Relaxed structures: Fm-3m Cu(110) on Pnma LaLuO3(111)

9 cells of Cu(110) on 1 of LaLuO3(111), with [3-3-2] along [10-1]; the film is strained by −0.4% and −4.7% in the plane and +3.4% along its normal. The learned potential PET-MAD placed the film on the substrate, for up to three pairs of terminations. DFT then relaxed up to 6 Å on each side of the interface, with the rest of the substrate held and the rest of the film rigid, and the same atoms of each slab alone.

The interface (Cu90La20Lu20O60), relaxed in r2SCAN+rVV10:
190
Lattice="8.2981 0 0 4.023 9.2741 0 0 0 44.8" pbc="T T F"
La 10.28 6.713 6.889
O 9.809 4.368 7.066
O 3.293 1.535 7.271
O 8.482 7.993 7.321
O 5.776 3.129 7.537
Lu 3.611 3.63 7.498
O 11.488 8.651 7.636
Lu 7.811 3.743 7.688
La 5.489 0.755 8.051
O 3.959 5.691 8.09
La 1.821 0.749 8.679
O 8.501 2.415 9.108
O 7.505 5.193 9.099
O 9.903 6.753 9.18
Lu 7.853 7.343 9.346
Lu 3.648 7.476 9.421
O 3.366 3.24 9.576
O 3.99 0.241 9.757
O 5.747 7.716 9.848
La 5.42 4.726 10.168
La 9.876 4.677 10.207
O 11.288 9.118 10.647
O 3.424 5.972 11.028
Lu 3.807 1.824 11.241
Lu 7.871 1.835 11.185
O 5.838 2.602 11.161
O 1.706 1.2 11.37
O 8.208 7.01 11.497
O 8.598 3.811 11.961
La 6.045 8.281 12.293
La 10.083 8.23 12.395
O 5.838 5.304 12.466
O 3.504 3.405 12.771
O 4.278 0.472 12.857
Lu 3.771 5.564 13.091
Lu 7.92 5.564 13.091
O 7.539 1.381 13.326
O 4.037 7.722 13.412
O 10.001 5.823 13.717
La 5.756 2.897 13.788
La 1.496 2.846 13.89
O 7.249 7.29 14.276
O 7.539 4.176 14.723
O 1.815 0.655 14.778
Lu 3.897 -0.001 14.946
Lu 8.046 -0.001 14.946
O 10.001 8.617 15.114
O 4.278 5.097 15.169
O 4.567 1.982 15.617
La 10.32 6.427 16.003
La 6.06 6.376 16.105
O 1.815 3.45 16.175
O 7.779 1.55 16.481
O 4.278 7.891 16.566
Lu 3.897 3.709 16.801
Lu 8.046 3.709 16.801
O 7.539 8.801 17.035
O 8.312 5.867 17.121
O 5.978 3.968 17.427
La 1.733 1.042 17.497
La 5.772 0.991 17.599
O 3.226 5.436 17.985
O 3.516 2.321 18.433
O 10.114 8.075 18.487
Lu 3.897 7.419 18.656
Lu 8.046 7.419 18.656
O 5.978 6.763 18.824
O 8.553 3.242 18.879
O 0.544 0.128 19.326
La 2.031 4.51 19.803
La 6.285 4.6 19.756
O 6.083 1.545 19.938
O 7.783 9.009 20.145
O 8.554 6.057 20.274
Lu 4.014 1.882 20.527
Lu 8.174 1.861 20.517
O 3.488 6.918 20.737
O 4.294 4.019 20.89
O 1.945 2.099 21.138
La 10.048 8.452 21.115
La 5.801 8.425 21.269
O 7.527 3.601 21.652
O 7.89 0.356 22.076
O 6.051 6.184 22.114
O 10.24 4.809 22.358
Lu 3.913 5.592 22.419
Lu 8.26 5.562 22.379
O 4.334 1.526 22.684
O 8.651 7.617 22.851
La 2.277 2.761 23.413
La 6.361 2.856 23.583
O 6.108 9.007 23.626
O 3.804 7.136 24.012
Lu 8.268 9.219 24.035
Lu 8.22 0.014 24.14
O 4.54 4.298 24.111
O 7.545 4.92 24.328
O 8.621 2.109 24.418
O 6.203 0.606 24.491
La 6.011 6.604 24.529
Cu 4.666 4.051 26.125
Cu 3.396 7.085 26.224
Cu 7.312 4.728 26.282
Cu 6.079 0.921 26.394
Cu 8.479 2.11 26.357
Cu 9.426 6.009 26.414
Cu 2.472 3.041 26.546
Cu 5.594 8.272 26.71
Cu 7.815 9.176 26.698
Cu 5.268 6.003 27.611
Cu 7.521 6.998 27.623
Cu 9.791 8.082 27.635
Cu 11.997 9.245 27.645
Cu 4.304 2.027 27.68
Cu 6.553 2.981 27.672
Cu 2.963 5.09 27.671
Cu 1.98 1.048 27.796
Cu 8.974 4.021 27.81
Cu 3.396 7.132 28.918
Cu 6.14 0.921 28.959
Cu 8.417 1.989 29.004
Cu 4.762 4.041 28.978
Cu 7.069 5.022 28.972
Cu 9.378 6.085 29.016
Cu 2.49 3.039 29.096
Cu 5.657 8.137 29.08
Cu 7.916 9.162 29.091
Cu 2.026 0.954 30.324
Cu 4.329 1.972 30.312
Cu 6.598 2.995 30.314
Cu 8.911 4.037 30.344
Cu 2.923 5.094 30.306
Cu 5.214 6.075 30.293
Cu 7.513 7.081 30.296
Cu 9.807 8.133 30.281
Cu 12.066 9.185 30.282
Cu 6.19 0.927 31.591
Cu 8.472 1.967 31.608
Cu 2.475 3.007 31.636
Cu 4.761 4.032 31.611
Cu 7.052 5.054 31.613
Cu 9.358 6.095 31.623
Cu 3.357 7.128 31.598
Cu 5.64 8.146 31.617
Cu 7.929 9.168 31.619
Cu 2.044 0.937 32.914
Cu 4.335 1.967 32.914
Cu 6.626 2.998 32.914
Cu 8.917 4.028 32.914
Cu 2.91 5.059 32.914
Cu 5.201 6.089 32.914
Cu 7.492 7.119 32.914
Cu 9.783 8.15 32.914
Cu 12.074 9.18 32.914
Cu 6.193 0.937 34.192
Cu 8.484 1.968 34.192
Cu 2.477 2.998 34.192
Cu 4.768 4.029 34.192
Cu 7.059 5.059 34.192
Cu 9.35 6.09 34.192
Cu 3.343 7.12 34.192
Cu 5.634 8.15 34.192
Cu 7.925 9.181 34.192
Cu 2.047 0.938 35.472
Cu 4.338 1.969 35.472
Cu 6.629 2.999 35.472
Cu 8.92 4.03 35.472
Cu 2.913 5.06 35.472
Cu 5.204 6.091 35.472
Cu 7.495 7.121 35.472
Cu 9.786 8.152 35.472
Cu 12.077 9.182 35.472
Cu 6.194 0.938 36.789
Cu 8.486 1.968 36.789
Cu 2.478 2.998 36.789
Cu 4.769 4.029 36.789
Cu 7.061 5.059 36.789
Cu 9.351 6.09 36.789
Cu 3.344 7.12 36.789
Cu 5.635 8.151 36.789
Cu 7.926 9.181 36.789
Cu 2.044 0.938 37.995
Cu 4.335 1.968 37.995
Cu 6.626 2.999 37.995
Cu 8.917 4.029 37.995
Cu 2.91 5.06 37.995
Cu 5.201 6.09 37.995
Cu 7.492 7.12 37.995
Cu 9.783 8.151 37.995
Cu 12.074 9.181 37.995

The strained slab of Fm-3m Cu(110) alone (Cu90), relaxed in r2SCAN+rVV10:
90
Lattice="8.2981 0 0 4.023 9.2741 0 0 0 25.6" pbc="T T F"
Cu 6.193 0.936 7.005
Cu 8.484 1.967 7.005
Cu 2.477 2.997 7.005
Cu 4.768 4.028 7.005
Cu 7.059 5.058 7.005
Cu 9.35 6.089 7.005
Cu 3.343 7.119 7.005
Cu 5.634 8.15 7.005
Cu 7.925 9.18 7.005
Cu 2.044 0.936 8.218
Cu 4.335 1.967 8.218
Cu 6.626 2.997 8.218
Cu 8.917 4.028 8.218
Cu 2.91 5.058 8.218
Cu 5.201 6.089 8.218
Cu 7.492 7.119 8.218
Cu 9.783 8.15 8.218
Cu 12.074 9.18 8.218
Cu 6.193 0.936 9.557
Cu 8.484 1.967 9.557
Cu 2.477 2.997 9.557
Cu 4.768 4.028 9.557
Cu 7.059 5.058 9.557
Cu 9.35 6.089 9.557
Cu 3.343 7.119 9.557
Cu 5.634 8.149 9.557
Cu 7.925 9.18 9.557
Cu 2.044 0.936 10.837
Cu 4.335 1.967 10.837
Cu 6.626 2.997 10.837
Cu 8.917 4.027 10.837
Cu 2.91 5.058 10.837
Cu 5.201 6.088 10.837
Cu 7.492 7.119 10.837
Cu 9.783 8.149 10.837
Cu 12.074 9.18 10.837
Cu 6.193 0.936 12.147
Cu 8.484 1.966 12.147
Cu 2.477 2.997 12.147
Cu 4.768 4.027 12.147
Cu 7.059 5.058 12.147
Cu 9.35 6.088 12.147
Cu 3.343 7.119 12.147
Cu 5.634 8.149 12.147
Cu 7.925 9.18 12.147
Cu 2.044 0.936 13.442
Cu 4.335 1.966 13.442
Cu 6.626 2.997 13.442
Cu 8.917 4.027 13.442
Cu 2.91 5.058 13.442
Cu 5.201 6.088 13.442
Cu 7.492 7.119 13.442
Cu 9.783 8.149 13.442
Cu 12.074 9.18 13.442
Cu 6.193 0.936 14.72
Cu 8.484 1.967 14.72
Cu 2.477 2.997 14.72
Cu 4.768 4.028 14.72
Cu 7.059 5.058 14.72
Cu 9.35 6.089 14.72
Cu 3.343 7.119 14.72
Cu 5.634 8.15 14.72
Cu 7.925 9.18 14.72
Cu 2.046 0.938 16
Cu 4.338 1.968 16
Cu 6.628 2.998 16
Cu 8.919 4.029 16
Cu 2.912 5.059 16
Cu 5.204 6.09 16
Cu 7.495 7.12 16
Cu 9.786 8.151 16
Cu 12.076 9.181 16
Cu 6.194 0.937 17.317
Cu 8.485 1.967 17.317
Cu 2.478 2.998 17.317
Cu 4.769 4.028 17.317
Cu 7.06 5.059 17.317
Cu 9.351 6.089 17.317
Cu 3.344 7.12 17.317
Cu 5.635 8.15 17.317
Cu 7.926 9.18 17.317
Cu 2.044 0.937 18.523
Cu 4.335 1.967 18.523
Cu 6.626 2.998 18.523
Cu 8.917 4.028 18.523
Cu 2.91 5.059 18.523
Cu 5.201 6.089 18.523
Cu 7.492 7.12 18.523
Cu 9.783 8.15 18.523
Cu 12.074 9.181 18.523

The interface (Cu90La20Lu20O60), relaxed in r2SCAN+rVV10:
190
Lattice="8.2981 0 0 4.023 9.2741 0 0 0 44.8" pbc="T T F"
La 6.027 2.878 6.919
O 5.567 8.642 6.945
O 5.563 0.469 7.279
O 4.372 4.274 7.337
O 11.384 7.119 7.424
Lu 11.875 9.199 7.506
Lu 3.422 0.082 7.583
O 7.281 4.933 7.611
O 7.916 2.063 7.832
La 5.36 6.386 7.951
La 9.485 6.414 8.253
O 3.03 1.613 8.857
O 7.495 7.787 8.942
Lu 3.599 3.661 9.248
Lu 7.883 3.664 9.302
O 9.889 4.423 9.355
O 5.747 3.008 9.515
O 12.124 8.964 9.594
O 4.361 5.667 10.002
La 6.049 0.889 10.414
O 9.863 7.125 10.517
La 1.732 0.805 10.59
O 7.526 5.237 10.856
O 8.29 2.322 10.965
Lu 3.635 7.392 11.123
Lu 7.796 7.393 11.134
O 3.299 3.245 11.422
O 4.061 0.274 11.518
O 5.721 7.758 11.746
La 5.5 4.675 11.923
La 9.79 4.758 11.866
O 11.272 9.145 12.355
O 3.264 6.03 12.803
O 5.838 2.51 12.858
Lu 3.771 1.854 13.026
Lu 7.92 1.854 13.026
O 1.703 1.198 13.194
O 8.301 6.951 13.249
O 8.591 3.837 13.697
La 6.045 8.281 14.082
La 10.083 8.23 14.185
O 5.838 5.304 14.255
O 4.278 0.472 14.646
O 3.504 3.405 14.561
Lu 3.771 5.564 14.881
Lu 7.92 5.564 14.881
O 7.539 1.381 15.115
O 4.037 7.722 15.201
O 10.001 5.823 15.507
La 5.756 2.897 15.577
La 1.496 2.846 15.679
O 7.249 7.29 16.065
O 7.539 4.176 16.512
O 1.815 0.655 16.567
Lu 3.897 -0.001 16.735
Lu 8.046 -0.001 16.735
O 10.001 8.617 16.904
O 4.278 5.097 16.958
O 4.567 1.982 17.406
La 10.32 6.427 17.792
La 6.06 6.376 17.894
O 1.815 3.45 17.964
O 7.779 1.55 18.27
O 4.278 7.891 18.356
Lu 3.897 3.709 18.59
Lu 8.046 3.709 18.59
O 7.539 8.801 18.825
O 8.312 5.867 18.91
O 5.978 3.968 19.216
La 1.733 1.042 19.286
La 5.736 1 19.395
O 3.219 5.441 19.764
O 3.639 2.249 20.17
O 10.119 8.075 20.314
Lu 8.035 7.445 20.433
Lu 3.919 7.415 20.465
O 8.386 3.259 20.625
O 5.992 6.744 20.56
O 0.572 0.086 21.107
La 10.205 4.549 21.521
La 6.34 4.59 21.5
O 6.024 1.444 21.836
O 7.772 9 21.956
Lu 8.084 1.782 22.18
O 8.629 6.204 22.159
Lu 3.957 1.89 22.338
O 1.885 2.298 22.407
O 4.259 4.029 22.529
O 3.503 6.99 22.61
La 9.961 8.419 23.01
La 5.933 8.443 23.251
O 7.869 3.643 23.359
O 6.092 6.094 23.601
O 8.326 0.547 24.001
Lu 4.082 5.498 23.963
Lu 8.111 5.625 24.196
O 10.29 4.995 24.279
O 3.435 1.433 24.444
La 1.441 2.659 24.659
O 8.387 7.719 24.679
Cu 12.024 9.253 25.947
Cu 4.279 1.877 26.151
Cu 9.536 8.286 26.202
Cu 2.515 5.271 26.339
Cu 7.147 7.481 26.331
Cu 6.491 3.097 26.383
Cu 2.081 0.754 26.548
Cu 4.87 6.338 26.473
Cu 8.609 4.199 26.764
Cu 4.524 4.123 27.425
Cu 6.142 0.955 27.535
Cu 11.34 7.405 27.549
Cu 8.388 1.945 27.608
Cu 6.742 5.302 27.588
Cu 2.327 3.062 27.654
Cu 9.043 6.339 27.694
Cu 5.36 8.251 27.775
Cu 7.896 9.263 27.801
Cu 4.231 2.1 28.854
Cu 6.485 3.122 28.869
Cu 2.696 5.215 28.854
Cu 7.87 0.034 29.023
Cu 1.909 1.043 29.019
Cu 4.947 6.192 28.997
Cu 7.253 7.26 29.018
Cu 9.635 8.282 29.04
Cu 8.749 4.151 29.081
Cu 2.337 3.12 30.248
Cu 4.589 4.129 30.193
Cu 6.86 5.176 30.238
Cu 3.736 0.047 30.311
Cu 6.02 1.099 30.253
Cu 8.312 2.091 30.268
Cu 9.161 6.223 30.283
Cu 3.161 7.228 30.271
Cu 5.435 8.268 30.318
Cu 2.739 5.171 31.543
Cu 7.862 0.039 31.59
Cu 1.863 1.073 31.581
Cu 4.164 2.107 31.56
Cu 6.447 3.134 31.557
Cu 8.746 4.151 31.586
Cu 5.022 6.188 31.576
Cu 7.311 7.238 31.582
Cu 9.611 8.284 31.584
Cu 3.724 0.032 32.875
Cu 6.016 1.063 32.875
Cu 8.307 2.093 32.875
Cu 2.3 3.124 32.875
Cu 4.59 4.154 32.875
Cu 6.882 5.185 32.875
Cu 9.173 6.215 32.875
Cu 3.165 7.245 32.875
Cu 5.457 8.276 32.875
Cu 7.874 0.033 34.153
Cu 1.867 1.063 34.153
Cu 4.158 2.094 34.153
Cu 6.449 3.124 34.153
Cu 8.74 4.155 34.153
Cu 2.733 5.185 34.153
Cu 5.024 6.216 34.153
Cu 7.315 7.246 34.153
Cu 9.606 8.277 34.153
Cu 3.727 0.034 35.433
Cu 6.018 1.064 35.433
Cu 8.309 2.095 35.433
Cu 2.302 3.125 35.433
Cu 4.593 4.156 35.433
Cu 6.884 5.186 35.433
Cu 9.175 6.217 35.433
Cu 3.168 7.247 35.433
Cu 5.459 8.278 35.433
Cu 7.875 0.033 36.75
Cu 1.868 1.064 36.75
Cu 4.159 2.094 36.75
Cu 6.45 3.125 36.75
Cu 8.741 4.155 36.75
Cu 2.734 5.186 36.75
Cu 5.025 6.216 36.75
Cu 7.316 7.246 36.75
Cu 9.607 8.277 36.75
Cu 3.724 0.033 37.956
Cu 6.015 1.064 37.956
Cu 8.306 2.094 37.956
Cu 2.299 3.125 37.956
Cu 4.59 4.155 37.956
Cu 6.881 5.186 37.956
Cu 9.173 6.216 37.956
Cu 3.165 7.247 37.956
Cu 5.456 8.277 37.956
